Relaxed structures from a DFT study of CHC(O)O adsorbed on Ir(211)

They can include metastable forms and reference structures, such as a clean host or a free molecule. Learned potentials proposed many of the starting structures, and made any amorphous part.

A slab (C2HIr72O2), relaxed in rev-vdW-DF2 with the first 36 atoms held:
77
Lattice="10.5678 0 0 -2.1136 10.3543 0 0 0 25" pbc="T T F"
Ir 9.511 0.863 6
Ir 7.397 2.589 6
Ir 5.284 4.314 6
Ir 3.17 6.04 6
Ir 1.057 7.766 6
Ir -1.057 9.492 6
Ir 3.523 0 6.788
Ir 1.409 1.726 6.788
Ir -0.705 3.451 6.788
Ir 7.75 5.177 6.788
Ir 5.636 6.903 6.788
Ir 3.523 8.629 6.788
Ir 5.988 0.863 7.575
Ir 3.875 2.589 7.575
Ir 1.761 4.314 7.575
Ir -0.352 6.04 7.575
Ir 8.102 7.766 7.575
Ir 5.988 9.492 7.575
Ir 0 0 8.363
Ir 8.454 1.726 8.363
Ir 6.341 3.451 8.363
Ir 4.227 5.177 8.363
Ir 2.114 6.903 8.363
Ir 0 8.629 8.363
Ir 2.466 0.863 9.151
Ir 0.352 2.589 9.151
Ir 8.806 4.314 9.151
Ir 6.693 6.04 9.151
Ir 4.579 7.766 9.151
Ir 2.466 9.492 9.151
Ir 7.045 0 9.938
Ir 4.932 1.726 9.938
Ir 2.818 3.451 9.938
Ir 0.705 5.177 9.938
Ir -1.409 6.903 9.938
Ir 7.045 8.629 9.938
Ir 9.5 0.838 10.706
Ir 7.375 2.576 10.697
Ir 5.261 4.297 10.714
Ir 3.155 6.018 10.724
Ir 1.049 7.748 10.711
Ir -1.069 9.471 10.715
Ir 1.366 1.685 11.497
Ir 9.847 3.415 11.471
Ir 7.727 5.159 11.45
Ir 5.611 6.875 11.465
Ir 3.504 8.602 11.454
Ir 1.392 10.33 11.455
Ir -0.341 6.049 12.246
Ir 8.105 7.766 12.246
Ir 5.981 9.497 12.247
Ir 6.006 0.859 12.272
Ir 3.871 2.592 12.256
Ir 1.748 4.3 12.273
Ir 8.432 1.741 13.03
Ir 6.34 3.448 13.131
Ir 4.23 5.191 13.137
Ir 2.11 6.909 13.134
Ir 0.015 8.634 13.129
Ir 0.023 0.015 13.251
Ir 2.499 0.851 13.785
Ir 8.783 4.325 13.769
Ir 6.686 5.998 13.786
Ir 4.561 7.774 13.791
Ir 2.486 9.491 13.787
Ir 0.333 2.608 13.866
Ir 4.875 1.684 14.503
Ir 2.797 3.396 14.511
Ir 0.642 5.152 14.504
Ir 9.111 6.824 14.489
Ir 6.994 8.535 14.48
Ir 4.899 10.334 14.565
C 8.043 10.102 15.278
C 9.428 0.956 15.755
O 10.073 2.057 15.85
H -1.644 9.876 15.898
O 8.166 0.894 16.051

A slab (C2HIr72O2), relaxed in rev-vdW-DF2 with the first 36 atoms held:
77
Lattice="10.5678 0 0 -2.1136 10.3543 0 0 0 25" pbc="T T F"
Ir 9.511 0.863 6
Ir 7.397 2.589 6
Ir 5.284 4.314 6
Ir 3.17 6.04 6
Ir 1.057 7.766 6
Ir -1.057 9.492 6
Ir 3.523 0 6.788
Ir 1.409 1.726 6.788
Ir -0.705 3.451 6.788
Ir 7.75 5.177 6.788
Ir 5.636 6.903 6.788
Ir 3.523 8.629 6.788
Ir 5.988 0.863 7.575
Ir 3.875 2.589 7.575
Ir 1.761 4.314 7.575
Ir -0.352 6.04 7.575
Ir 8.102 7.766 7.575
Ir 5.988 9.492 7.575
Ir 0 0 8.363
Ir 8.454 1.726 8.363
Ir 6.341 3.451 8.363
Ir 4.227 5.177 8.363
Ir 2.114 6.903 8.363
Ir 0 8.629 8.363
Ir 2.466 0.863 9.151
Ir 0.352 2.589 9.151
Ir 8.806 4.314 9.151
Ir 6.693 6.04 9.151
Ir 4.579 7.766 9.151
Ir 2.466 9.492 9.151
Ir 7.045 0 9.938
Ir 4.932 1.726 9.938
Ir 2.818 3.451 9.938
Ir 0.705 5.177 9.938
Ir -1.409 6.903 9.938
Ir 7.045 8.629 9.938
Ir 9.497 0.845 10.72
Ir 7.384 2.572 10.714
Ir 5.273 4.297 10.716
Ir 3.159 6.026 10.72
Ir 1.042 7.751 10.716
Ir -1.071 9.475 10.714
Ir 1.376 1.712 11.489
Ir 9.856 3.416 11.489
Ir 7.738 5.151 11.452
Ir 5.615 6.872 11.462
Ir 3.496 8.602 11.462
Ir 1.386 10.337 11.452
Ir 3.881 2.596 12.24
Ir -0.346 6.047 12.24
Ir 5.986 0.875 12.261
Ir 1.766 4.32 12.265
Ir 8.115 7.766 12.261
Ir 5.991 9.494 12.258
Ir 8.438 1.722 13.121
Ir 6.344 3.463 13.142
Ir 4.222 5.17 13.14
Ir 2.108 6.897 13.14
Ir 0.011 8.634 13.142
Ir 8.454 10.338 13.12
Ir 2.476 0.849 13.774
Ir 0.32 2.548 13.845
Ir 8.79 4.321 13.774
Ir 6.69 6.03 13.782
Ir 4.573 7.758 13.783
Ir 2.457 9.486 13.782
Ir 4.869 1.671 14.498
Ir 9.118 6.83 14.498
Ir 6.991 8.558 14.501
Ir 4.874 10.287 14.501
Ir 2.787 3.403 14.58
Ir 0.663 5.137 14.58
O 0.045 2.208 15.822
C 1.566 4.076 16.093
C 0.694 3.001 16.687
H 2.076 4.698 16.848
O 0.581 2.855 17.889

A slab (C2HIr72O2), relaxed in rev-vdW-DF2 with the first 36 atoms held:
77
Lattice="10.5678 0 0 -2.1136 10.3543 0 0 0 25" pbc="T T F"
Ir 9.511 0.863 6
Ir 7.397 2.589 6
Ir 5.284 4.314 6
Ir 3.17 6.04 6
Ir 1.057 7.766 6
Ir -1.057 9.492 6
Ir 3.523 0 6.788
Ir 1.409 1.726 6.788
Ir -0.705 3.451 6.788
Ir 7.75 5.177 6.788
Ir 5.636 6.903 6.788
Ir 3.523 8.629 6.788
Ir 5.988 0.863 7.575
Ir 3.875 2.589 7.575
Ir 1.761 4.314 7.575
Ir -0.352 6.04 7.575
Ir 8.102 7.766 7.575
Ir 5.988 9.492 7.575
Ir 0 0 8.363
Ir 8.454 1.726 8.363
Ir 6.341 3.451 8.363
Ir 4.227 5.177 8.363
Ir 2.114 6.903 8.363
Ir 0 8.629 8.363
Ir 2.466 0.863 9.151
Ir 0.352 2.589 9.151
Ir 8.806 4.314 9.151
Ir 6.693 6.04 9.151
Ir 4.579 7.766 9.151
Ir 2.466 9.492 9.151
Ir 7.045 0 9.938
Ir 4.932 1.726 9.938
Ir 2.818 3.451 9.938
Ir 0.705 5.177 9.938
Ir -1.409 6.903 9.938
Ir 7.045 8.629 9.938
Ir 9.494 0.84 10.716
Ir 7.39 2.567 10.71
Ir 5.266 4.297 10.72
Ir 3.153 6.016 10.722
Ir 1.041 7.753 10.704
Ir -1.076 9.471 10.718
Ir 3.502 8.603 11.447
Ir 1.388 1.697 11.465
Ir 9.852 3.43 11.452
Ir 7.725 5.151 11.455
Ir 5.599 6.857 11.475
Ir 1.387 10.341 11.457
Ir -0.338 6.052 12.248
Ir 5.978 0.892 12.268
Ir 3.875 2.592 12.256
Ir 1.776 4.306 12.278
Ir 8.102 7.773 12.261
Ir 5.994 9.5 12.255
Ir 0.006 0.009 13.144
Ir 8.453 1.735 13.137
Ir 6.353 3.459 13.113
Ir 2.115 6.921 13.115
Ir 0.007 8.615 13.135
Ir 4.257 5.207 13.332
Ir 2.443 0.813 13.779
Ir 0.322 2.568 13.779
Ir 8.8 4.3 13.774
Ir 6.728 6.048 13.787
Ir 4.57 7.798 13.776
Ir 2.448 9.487 13.769
Ir 4.956 1.622 14.542
Ir 0.612 5.115 14.494
Ir 9.124 6.831 14.499
Ir 6.989 8.585 14.506
Ir 4.876 10.291 14.495
Ir 2.697 3.426 14.554
C 3.824 4.969 15.344
H 3.409 5.853 15.844
O 4.209 2.808 16.072
C 4.694 4.127 16.222
O 5.568 4.416 16.986

A slab (C2HIr72O2), relaxed in rev-vdW-DF2 with the first 36 atoms held:
77
Lattice="10.5678 0 0 -2.1136 10.3543 0 0 0 25" pbc="T T F"
Ir 9.511 0.863 6
Ir 7.397 2.589 6
Ir 5.284 4.314 6
Ir 3.17 6.04 6
Ir 1.057 7.766 6
Ir -1.057 9.492 6
Ir 3.523 0 6.788
Ir 1.409 1.726 6.788
Ir -0.705 3.451 6.788
Ir 7.75 5.177 6.788
Ir 5.636 6.903 6.788
Ir 3.523 8.629 6.788
Ir 5.988 0.863 7.575
Ir 3.875 2.589 7.575
Ir 1.761 4.314 7.575
Ir -0.352 6.04 7.575
Ir 8.102 7.766 7.575
Ir 5.988 9.492 7.575
Ir 0 0 8.363
Ir 8.454 1.726 8.363
Ir 6.341 3.451 8.363
Ir 4.227 5.177 8.363
Ir 2.114 6.903 8.363
Ir 0 8.629 8.363
Ir 2.466 0.863 9.151
Ir 0.352 2.589 9.151
Ir 8.806 4.314 9.151
Ir 6.693 6.04 9.151
Ir 4.579 7.766 9.151
Ir 2.466 9.492 9.151
Ir 7.045 0 9.938
Ir 4.932 1.726 9.938
Ir 2.818 3.451 9.938
Ir 0.705 5.177 9.938
Ir -1.409 6.903 9.938
Ir 7.045 8.629 9.938
Ir 9.495 0.849 10.71
Ir 7.378 2.567 10.717
Ir 5.273 4.293 10.708
Ir 3.151 6.024 10.736
Ir 1.036 7.739 10.73
Ir -1.073 9.473 10.715
Ir 1.387 1.7 11.457
Ir 9.839 3.427 11.454
Ir 7.728 5.147 11.463
Ir 5.624 6.879 11.454
Ir 3.494 8.596 11.463
Ir 1.369 10.309 11.469
Ir 3.881 2.59 12.25
Ir -0.358 6.035 12.245
Ir 8.108 7.768 12.249
Ir 6.001 9.506 12.248
Ir 5.997 0.874 12.252
Ir 1.769 4.315 12.252
Ir 8.468 1.722 13.124
Ir 6.336 3.459 13.127
Ir 4.223 5.177 13.123
Ir -2.106 10.348 13.121
Ir 2.152 6.948 13.163
Ir 0.025 8.658 13.304
Ir 2.452 0.885 13.784
Ir 0.345 2.586 13.781
Ir 8.795 4.3 13.784
Ir 6.67 6.021 13.788
Ir 4.614 7.761 13.781
Ir 2.505 9.541 13.784
Ir 4.887 1.687 14.504
Ir 2.779 3.376 14.496
Ir 0.608 5.039 14.524
Ir 9.085 6.829 14.495
Ir 6.986 8.57 14.492
Ir 4.903 10.297 14.499
O 1.763 6.601 15.291
C -0.143 8.167 15.325
C 1.036 7.571 16.007
H -0.581 8.954 15.954
O 1.396 7.842 17.126

A slab (C2HIr72O2), relaxed in rev-vdW-DF2 with the first 36 atoms held:
77
Lattice="10.5678 0 0 -2.1136 10.3543 0 0 0 25" pbc="T T F"
Ir 9.511 0.863 6
Ir 7.397 2.589 6
Ir 5.284 4.314 6
Ir 3.17 6.04 6
Ir 1.057 7.766 6
Ir -1.057 9.492 6
Ir 3.523 0 6.788
Ir 1.409 1.726 6.788
Ir -0.705 3.451 6.788
Ir 7.75 5.177 6.788
Ir 5.636 6.903 6.788
Ir 3.523 8.629 6.788
Ir 5.988 0.863 7.575
Ir 3.875 2.589 7.575
Ir 1.761 4.314 7.575
Ir -0.352 6.04 7.575
Ir 8.102 7.766 7.575
Ir 5.988 9.492 7.575
Ir 0 0 8.363
Ir 8.454 1.726 8.363
Ir 6.341 3.451 8.363
Ir 4.227 5.177 8.363
Ir 2.114 6.903 8.363
Ir 0 8.629 8.363
Ir 2.466 0.863 9.151
Ir 0.352 2.589 9.151
Ir 8.806 4.314 9.151
Ir 6.693 6.04 9.151
Ir 4.579 7.766 9.151
Ir 2.466 9.492 9.151
Ir 7.045 0 9.938
Ir 4.932 1.726 9.938
Ir 2.818 3.451 9.938
Ir 0.705 5.177 9.938
Ir -1.409 6.903 9.938
Ir 7.045 8.629 9.938
Ir 9.496 0.848 10.722
Ir 7.386 2.576 10.721
Ir 5.268 4.298 10.719
Ir 3.153 6.02 10.714
Ir 1.034 7.747 10.731
Ir -1.072 9.476 10.72
Ir 5.62 6.881 11.446
Ir 1.391 10.335 11.449
Ir 1.389 1.711 11.451
Ir 9.844 3.429 11.462
Ir 7.739 5.145 11.476
Ir 3.494 8.602 11.455
Ir 5.994 0.871 12.256
Ir 3.874 2.6 12.254
Ir 1.746 4.33 12.272
Ir -0.356 6.035 12.285
Ir 8.112 7.764 12.257
Ir 5.989 9.502 12.252
Ir 8.451 1.748 13.145
Ir 6.334 3.453 13.14
Ir 4.213 5.184 13.142
Ir 2.1 6.899 13.139
Ir -0.001 0.01 13.151
Ir -0.009 8.63 13.151
Ir 6.616 6.057 13.745
Ir 2.448 0.844 13.771
Ir 0.351 2.571 13.77
Ir 4.556 7.762 13.775
Ir 2.449 9.482 13.774
Ir 8.791 4.291 13.895
Ir 4.864 1.652 14.5
Ir 2.802 3.363 14.495
Ir 0.735 5.134 14.55
Ir 9.039 6.848 14.545
Ir 6.976 8.581 14.496
Ir 4.866 10.283 14.498
C 8.588 5.213 15.768
H 7.577 5.151 16.195
O 0.341 4.966 16.466
C -0.958 4.971 16.845
O 9.29 4.799 18.002
